Relaxed surfaces of Nb10Sr22O47 (P1)

Miller indices refer to the conventional cell with roughly a = 11.6 Å, b = 11.8 Å, c = 8.3 Å, alpha = 90.0°, beta = 90.2°, gamma = 90.0°. A slab's termination, or an adsorbate's site, needn't be the most stable one. Unless it was free, the lattice is the bulk crystal's, which may come from another functional.

A (001) slab (20 Nb, 94 O and 44 Sr atoms), relaxed in r2SCAN with the first 73 atoms held:
158
Lattice="11.7412 0 0 0.0742 11.9627 0 0 0 30.9331" pbc="T T F"
O 10.274 4.141 12.014
O 9.727 7.506 12.029
O 4.119 7.259 12.126
O 4.462 10.146 12.064
O 9.891 1.221 12.231
O 3.724 1.359 12.199
O 10.45 10.349 12.228
O 4.608 4.341 12.339
Sr 5.821 0.078 12.385
Nb 8.901 2.859 12.43
Nb 3.032 8.827 12.413
Nb 0.042 0.142 12.481
Sr 11.711 6.004 12.487
Nb 5.986 6.142 12.482
Nb 8.915 9.212 12.536
Nb 3.075 3.173 12.599
O 7.132 2.026 12.769
O 6.9 7.733 12.845
O 1.484 10.865 12.795
O 7.361 4.957 12.927
O 1.355 7.95 12.869
O 0.961 1.679 12.978
O 1.777 4.469 13.196
O 7.662 10.565 13.268
Sr 2.841 0.223 14.314
O 9.202 3.034 14.32
O 3.373 9.079 14.312
O 9.34 8.759 14.407
O 3.529 2.694 14.454
Sr 5.961 3.389 14.5
Sr 11.79 9.205 14.539
Sr 5.842 9.278 14.522
O 5.287 6.063 14.575
Sr 8.83 6.331 14.604
O 11.275 11.86 14.604
Sr 8.643 0.423 14.689
Sr 2.67 6.326 14.699
Sr 0.028 3.423 14.764
O 11.186 5.868 14.835
O 5.29 11.807 14.795
O 6.789 1.791 16.098
O 1.061 7.716 16.176
O 1.615 4.944 16.423
O 7.422 5.181 16.381
Nb 5.756 6.165 16.439
O 6.787 7.837 16.413
O 1.758 11.285 16.403
Nb 11.664 0.138 16.463
O 0.849 1.85 16.539
Nb 5.796 0.153 16.571
Sr 8.732 3.149 16.691
Sr 8.802 9.121 16.747
Sr 2.91 9.179 16.685
Sr 3.016 2.944 16.772
Nb 11.73 6.112 16.754
O 7.557 11.268 16.771
O 10.028 1.135 16.877
O 4.801 4.575 17.06
O 4.274 7.239 17.104
O 10.661 4.496 17.201
O 10.158 7.228 17.197
O 10.863 10.491 17.178
O 4.892 10.559 17.284
O 4.777 1.224 17.827
Sr 2.981 5.829 18.608
O 0.626 6.356 18.617
Sr 0.048 2.986 18.723
Sr 5.794 8.79 18.71
Sr 9.24 11.791 18.673
Sr 8.867 5.801 18.751
Sr 11.701 8.768 18.84
Sr 2.968 11.768 18.828
Sr 5.827 3.249 18.859
O 7.101 4.954 7.439
O 1.058 7.237 7.413
O 1.097 10.83 7.399
O 5.123 1.362 7.6
Sr 2.688 8.918 7.914
O 7.528 11.143 7.884
Sr 8.842 3.215 7.97
Sr 3.148 2.898 8.062
O 10.491 1.315 8.241
O 4.534 7.17 8.319
Sr 8.934 9.007 8.252
Nb 5.921 11.868 8.425
O 1.47 4.591 8.458
Nb 5.988 5.955 8.504
Nb 0.161 11.944 8.497
Nb 0.193 6.083 8.551
O 10.498 4.672 8.664
O 1.602 1.172 8.806
O 4.627 10.558 8.815
O 7.289 7.332 8.872
O 4.854 4.431 8.987
O 10.451 7.356 8.994
O 10.666 10.564 9.099
Sr 0.2 3.014 10
O 6.355 0.589 10.091
Sr 3.127 5.667 10.219
Sr 8.985 11.9 10.222
Sr 8.956 5.895 10.285
O 0.855 6.46 10.289
Sr 5.821 8.782 10.296
O 8.315 3.129 10.471
Sr 2.932 11.698 10.511
O 0.247 0.142 10.629
Sr 5.932 3.011 10.633
O 6.177 5.956 10.628
Sr 11.69 8.823 10.583
O 2.417 9.213 10.558
O 2.58 3.282 10.744
O 8.146 9.568 10.746
O 8.25 3.4 18.979
O 6.105 6.138 18.991
O 8.203 9.052 18.982
O 0.214 0.377 19.128
O 2.35 9.33 19.116
O 2.398 3.421 19.202
Sr 5.77 0.237 20.406
O 10.442 10.177 20.509
O 3.636 1.402 20.601
O 9.799 1.376 20.57
O 10.321 4.178 20.63
O 3.99 7.338 20.608
O 9.758 7.424 20.619
O 4.445 10.261 20.565
O 4.553 4.336 20.731
Nb 8.802 2.992 20.793
Nb 8.838 9.163 20.769
O 7 2.148 20.919
Nb 5.985 6.177 20.914
Nb 2.988 8.974 20.926
O 7.693 10.777 20.903
Sr 0.064 6.11 20.974
Nb 0.107 0.323 21.058
Nb 2.991 3.215 21.077
O 6.873 7.826 21.134
O 7.449 5.003 21.166
O 1.564 11.029 21.392
O 0.966 1.92 21.474
O 1.314 8.121 21.457
O 1.807 4.593 21.777
Sr 8.402 0.345 22.61
Sr 5.933 9.61 22.603
Sr 3.393 0.311 22.725
Sr 5.966 3.37 22.719
Sr 8.846 6.479 22.739
O 8.892 9.027 22.745
Sr 11.462 9.474 22.69
O 10.953 11.884 22.676
O 8.807 2.972 22.753
O 5.414 5.939 22.776
Sr 3.091 6.417 22.814
O 3.511 9.06 22.813
O 5.788 0.025 22.901
O 3.61 2.75 22.878
Sr 11.337 3.577 22.905
O 10.985 5.854 23.258

A (001) slab (30 Nb, 141 O and 66 Sr atoms), relaxed in r2SCAN with the first 74 atoms held:
237
Lattice="11.7412 0 0 0.0742 11.9627 0 0 0 39.3313" pbc="T T F"
O 1.615 4.944 16.423
O 7.422 5.181 16.381
Nb 5.756 6.165 16.439
O 6.787 7.837 16.413
O 1.758 11.285 16.403
Nb 11.664 0.138 16.463
O 0.849 1.85 16.539
Nb 5.796 0.153 16.571
Sr 8.732 3.149 16.691
Sr 8.802 9.121 16.747
Sr 2.91 9.179 16.685
Sr 3.016 2.944 16.772
Nb 11.73 6.112 16.754
O 7.557 11.268 16.771
O 10.028 1.135 16.877
O 4.801 4.575 17.06
O 4.274 7.239 17.104
O 10.661 4.496 17.201
O 10.158 7.228 17.197
O 10.863 10.491 17.178
O 4.892 10.559 17.284
O 4.777 1.224 17.827
Sr 2.981 5.829 18.608
O 0.626 6.356 18.617
Sr 0.048 2.986 18.723
Sr 5.794 8.79 18.71
Sr 9.24 11.791 18.673
Sr 8.867 5.801 18.751
Sr 11.701 8.768 18.84
Sr 2.968 11.768 18.828
Sr 5.827 3.249 18.859
O 0.208 0.356 19.018
O 8.19 3.295 19.019
O 6.216 6.167 19.024
O 2.335 9.307 19.039
O 2.442 3.383 19.14
O 8.124 9.549 19.155
O 10.24 4.206 20.412
O 9.692 7.571 20.427
O 4.085 7.325 20.524
O 4.427 10.212 20.463
O 9.857 1.287 20.63
O 3.689 1.425 20.597
O 10.415 10.415 20.626
O 4.573 4.407 20.737
Sr 5.786 0.144 20.783
Nb 8.866 2.925 20.828
Nb 2.997 8.893 20.811
Nb 0.007 0.207 20.879
Sr 11.676 6.07 20.885
Nb 5.951 6.208 20.88
Nb 8.88 9.277 20.935
Nb 3.04 3.239 20.997
O 7.098 2.092 21.167
O 6.865 7.798 21.243
O 1.449 10.93 21.193
O 7.326 5.023 21.325
O 1.32 8.015 21.267
O 0.926 1.745 21.376
O 1.742 4.535 21.594
O 7.627 10.631 21.666
Sr 2.806 0.289 22.712
O 9.167 3.1 22.718
O 3.338 9.145 22.71
O 9.305 8.824 22.805
O 3.494 2.759 22.853
Sr 5.926 3.454 22.898
Sr 5.807 9.343 22.921
Sr 11.755 9.27 22.937
O 5.252 6.128 22.973
Sr 8.795 6.396 23.002
O 11.24 11.926 23.002
Sr 8.608 0.489 23.087
Sr 2.635 6.392 23.098
O 1.011 7.258 7.363
O 7.099 5.008 7.537
O 1.058 10.825 7.499
O 4.985 1.339 7.564
Sr 8.816 3.262 7.927
Sr 2.651 8.927 7.942
O 7.478 11.246 7.884
Sr 3.085 2.918 8.071
O 10.462 1.36 8.312
Sr 8.829 9.08 8.284
O 4.473 7.162 8.415
Nb 5.824 11.885 8.415
O 1.41 4.641 8.472
Nb 0.134 6.152 8.529
O 10.441 4.744 8.628
Nb 5.937 5.958 8.599
Nb 0.114 11.951 8.574
O 4.579 10.53 8.794
O 1.526 1.219 8.864
O 4.794 4.418 8.99
O 7.208 7.395 8.97
O 10.4 7.438 8.963
O 10.526 10.623 9.109
Sr 0.13 3.071 9.945
Sr 8.791 0.145 10.072
O 6.206 0.609 10.091
Sr 3.056 5.695 10.204
Sr 8.906 5.988 10.256
O 0.8 6.547 10.264
O 8.322 2.94 10.383
Sr 5.727 8.79 10.365
O 2.381 9.237 10.522
Sr 2.934 11.748 10.535
Sr 11.628 8.917 10.593
Sr 5.885 3.015 10.685
O 2.545 3.289 10.733
O 6.158 5.836 10.674
O 0.347 11.925 10.663
O 8.008 9.785 10.85
O 10.174 4.248 11.855
O 4.078 7.283 12.035
O 9.675 7.631 11.981
O 9.951 1.225 12.137
O 3.875 1.409 12.134
O 4.367 10.203 12.114
Nb 8.967 2.859 12.33
Sr 5.913 0.021 12.445
O 4.55 4.359 12.446
Nb 2.966 8.834 12.363
O 10.404 10.398 12.402
Nb 0.003 0.101 12.525
Sr 11.662 6.038 12.455
Nb 3.016 3.168 12.573
Nb 5.919 6.106 12.552
Nb 8.845 9.31 12.557
O 7.188 2.103 12.763
O 6.796 7.742 12.759
O 1.285 7.993 12.84
O 1.457 10.811 12.839
O 1.015 1.626 12.913
O 7.319 4.976 12.982
O 1.721 4.488 13.148
O 7.635 10.547 13.489
O 9.334 2.99 14.229
Sr 2.85 0.214 14.28
O 3.354 8.948 14.285
O 9.307 8.706 14.412
O 3.443 2.643 14.451
Sr 5.891 3.348 14.5
O 5.262 6.092 14.568
Sr 8.84 6.332 14.609
Sr 5.792 9.244 14.559
Sr 11.73 9.187 14.561
O 11.279 11.897 14.601
Sr 8.66 0.462 14.71
Sr 2.625 6.347 14.671
Sr 0.077 3.417 14.762
O 11.204 5.878 14.817
O 5.249 11.805 14.827
O 6.799 1.793 16.076
O 1.054 7.719 16.188
Sr 0.025 3.51 23.18
O 11.174 5.945 23.22
O 5.266 11.845 23.257
O 6.79 1.846 24.508
O 1.046 7.812 24.597
O 6.728 7.907 24.739
Nb 11.609 0.208 24.848
O 1.609 5.026 24.804
O 7.365 5.233 24.812
Nb 5.697 6.236 24.848
O 1.711 11.357 24.834
Nb 5.763 0.242 25.038
O 0.797 1.907 24.968
Sr 8.749 3.243 25.075
Sr 8.752 9.214 25.077
Sr 2.892 9.268 25.109
Sr 2.948 2.997 25.233
Nb 11.714 6.163 25.157
O 9.994 1.191 25.328
O 4.703 4.625 25.342
O 7.495 11.342 25.377
O 4.209 7.32 25.476
O 10.144 7.306 25.511
O 10.827 10.552 25.538
O 10.698 4.541 25.561
O 4.829 10.698 25.832
O 4.774 1.363 26.272
Sr 2.97 5.866 26.999
O 0.597 6.449 27.023
Sr 5.959 3.506 27.12
Sr 8.701 6.135 27.114
Sr 5.722 8.777 27.11
Sr 11.702 8.829 27.1
Sr 11.623 2.967 27.181
Sr 9.318 11.818 27.193
O 5.997 6.168 27.326
O 8.16 8.721 27.322
Sr 2.74 11.833 27.256
O 8.376 3.618 27.375
O 2.302 9.377 27.542
O 0.15 0.397 27.626
O 2.219 3.485 27.64
Sr 5.668 0.307 28.605
O 10.346 10.109 28.833
O 3.502 1.433 28.975
O 9.781 1.459 29.016
O 4.504 4.357 29.028
O 3.932 7.371 28.993
O 4.366 10.332 29.023
O 9.717 7.408 29.101
Nb 8.729 9.121 29.099
O 7.626 10.773 29.054
O 7.002 2.176 29.156
Nb 8.776 3.096 29.19
O 10.366 4.189 29.153
Nb 5.861 6.194 29.307
Sr 0.051 6.14 29.352
Nb 2.942 9.022 29.359
Nb 2.948 3.262 29.465
O 7.356 5.043 29.507
O 6.757 7.839 29.495
Nb 0.066 0.342 29.566
O 1.521 11.035 29.844
O 1.305 8.131 29.932
O 0.905 1.914 30.053
O 1.783 4.625 30.24
Sr 8.298 0.357 30.875
Sr 5.96 3.326 31.041
Sr 11.305 9.373 31.045
Sr 5.908 9.684 30.952
Sr 3.393 0.348 31.088
O 8.664 3.095 31.147
O 5.322 5.922 31.136
Sr 8.773 6.455 31.131
O 8.689 9.067 31.071
O 10.827 11.798 31.07
O 5.813 0.118 31.202
O 3.616 2.779 31.238
O 3.528 9.047 31.231
Sr 3.005 6.493 31.268
Sr 11.307 3.68 31.366
O 10.949 5.98 31.682
